Relaxed structures: HgSb2

One point defect at a time was put into HgSb2: Hg vacancy; O interstitial; N interstitial. The perfect cell has 27 atoms. Its lattice was held, and the atoms relaxed.

A neutral Hg vacancy in HgSb2 (P-3m1), 27-atom cell, relaxed in r2SCAN:
{"group": "R-3m", "cell": {"a": 12.78, "c": 17.098}, "sites": [["Hg", "6c", 0, 0, 0.3325], ["Hg", "18f", 0, 0.3351, 0], ["Sb", "18h", 0.1078, 0.5539, 0.5466], ["Sb", "18h", 0.1107, 0.5554, 0.8799], ["Sb", "18h", 0.1109, 0.2218, 0.548]]}

A neutral Hg vacancy in HgSb2 (P-3m1), 27-atom cell, relaxed in PBEsol:
{"group": "R-3m", "cell": {"a": 12.642, "c": 16.278}, "sites": [["Hg", "6c", 0, 0, 0.3324], ["Hg", "18f", 0, 0.3359, 0], ["Sb", "18h", 0.1064, 0.5532, 0.5511], ["Sb", "18h", 0.1108, 0.2216, 0.2158], ["Sb", "18h", 0.1111, 0.5556, 0.2191]]}

A neutral O interstitial in HgSb2 (P-3m1), 27-atom cell, relaxed in r2SCAN:
28
Lattice="0 -7.3787 -5.6992 6.3902 3.6894 -5.6992 6.3902 -3.6894 5.6992" pbc="T T T"
Sb 4.237 -4.856 -9.383
Sb 6.421 1.249 -7.461
Hg 6.41 -3.583 -5.755
Hg 8.521 -7.246 -5.711
Hg 4.464 -7.095 -5.746
Hg 12.579 -7.095 -5.746
Hg 8.521 -0.887 -5.733
Hg 4.214 -0.071 -5.559
O 2.131 -7.266 -4.243
Sb 8.521 1.814 -4.231
Sb 6.415 -8.546 -3.684
Sb 8.521 -4.797 -3.693
Sb 4.298 -4.679 -3.637
Sb 12.744 -4.679 -3.637
Sb 2.131 -1.163 -3.373
Sb 6.299 -1.244 -3.428
Sb 10.744 -1.244 -3.428
Sb 2.131 -6.236 -2.472
Sb 6.513 1.388 -2.18
Sb 6.378 -6.067 -2.08
Sb 10.665 -6.067 -2.08
Sb 8.521 -9.66 -1.957
Sb 8.521 -2.462 -1.898
Sb 4.232 -2.44 -1.762
Hg 4.243 -7.273 -0.056
Hg 8.521 -7.147 0.046
Hg 6.439 -3.76 0.14
Sb 4.139 -2.301 3.52

A neutral O interstitial in HgSb2 (P-3m1), 27-atom cell, relaxed in PBEsol:
28
Lattice="0 -7.2991 -5.4258 6.3212 3.6496 -5.4258 6.3212 -3.6496 5.4258" pbc="T T T"
Sb 6.508 -5.839 -7.554
Sb 6.356 1.281 -6.883
Hg 8.429 -7.133 -5.496
Hg 4.556 -6.89 -5.476
Hg 12.302 -6.89 -5.476
Hg 6.261 -3.556 -5.443
Hg 8.429 -1.237 -5.41
Hg 4.101 -0.043 -5.262
O 2.108 -7.287 -4.374
Sb 6.391 -8.433 -3.56
Sb 10.467 -8.433 -3.56
Sb 8.429 -4.725 -3.616
Sb 0.007 -4.622 -3.428
Sb 4.209 -4.622 -3.428
Sb 6.146 -1.213 -3.294
Sb 10.713 -1.213 -3.294
Sb 2.108 -1.143 -3.162
Sb 2.108 -6.428 -2.472
Sb 4.029 -9.488 -2.128
Sb 6.341 -5.977 -1.87
Sb 10.518 -5.977 -1.87
Sb 8.429 -2.402 -1.782
Sb 8.429 -9.514 -1.714
Sb 4.181 -2.368 -1.457
Hg 4.276 -7.206 -0.017
Hg 8.429 -7.031 0.125
Hg 6.436 -3.693 0.164
Sb 2.108 -2.006 1.076

A neutral N interstitial in HgSb2 (P-3m1), 27-atom cell, relaxed in r2SCAN:
28
Lattice="0 -7.3787 -5.6992 6.3902 3.6894 -5.6992 6.3902 -3.6894 5.6992" pbc="T T T"
Sb 4.136 -4.992 -8.882
Sb 2.196 -6.171 -6.963
Hg 6.354 -3.691 -5.753
Hg 12.25 -7.271 -5.589
N 3.323 -6.82 -5.274
Sb 2.177 -8.235 -4.083
Sb 3.974 -5.121 -4.079
Sb 8.483 -4.924 -3.75
Sb 6.337 -1.187 -3.732
Sb 10.648 -1.172 -3.75
Sb 6.549 -8.686 -3.592
Sb 12.586 -4.791 -3.567
Sb 2.142 -1.064 -3.18
Sb 6.178 -6.136 -2.355
Sb 8.486 -2.425 -2.159
Sb 2.021 -6.073 -2.116
Sb 4.304 -2.569 -2.079
Sb 6.522 1.269 -2.084
Sb 10.498 -6.033 -1.895
Sb 12.616 -2.363 -1.894
Hg 5.299 -0.581 -0.259
Hg 4.182 -7.318 -0.118
Hg 2.124 -3.638 -0.052
Hg 6.579 -3.897 -0.013
Hg 8.807 -0.036 -0.014
Hg 8.177 -6.95 0.111
Hg 10.441 -3.556 0.167
Sb 4.154 -2.258 3.344
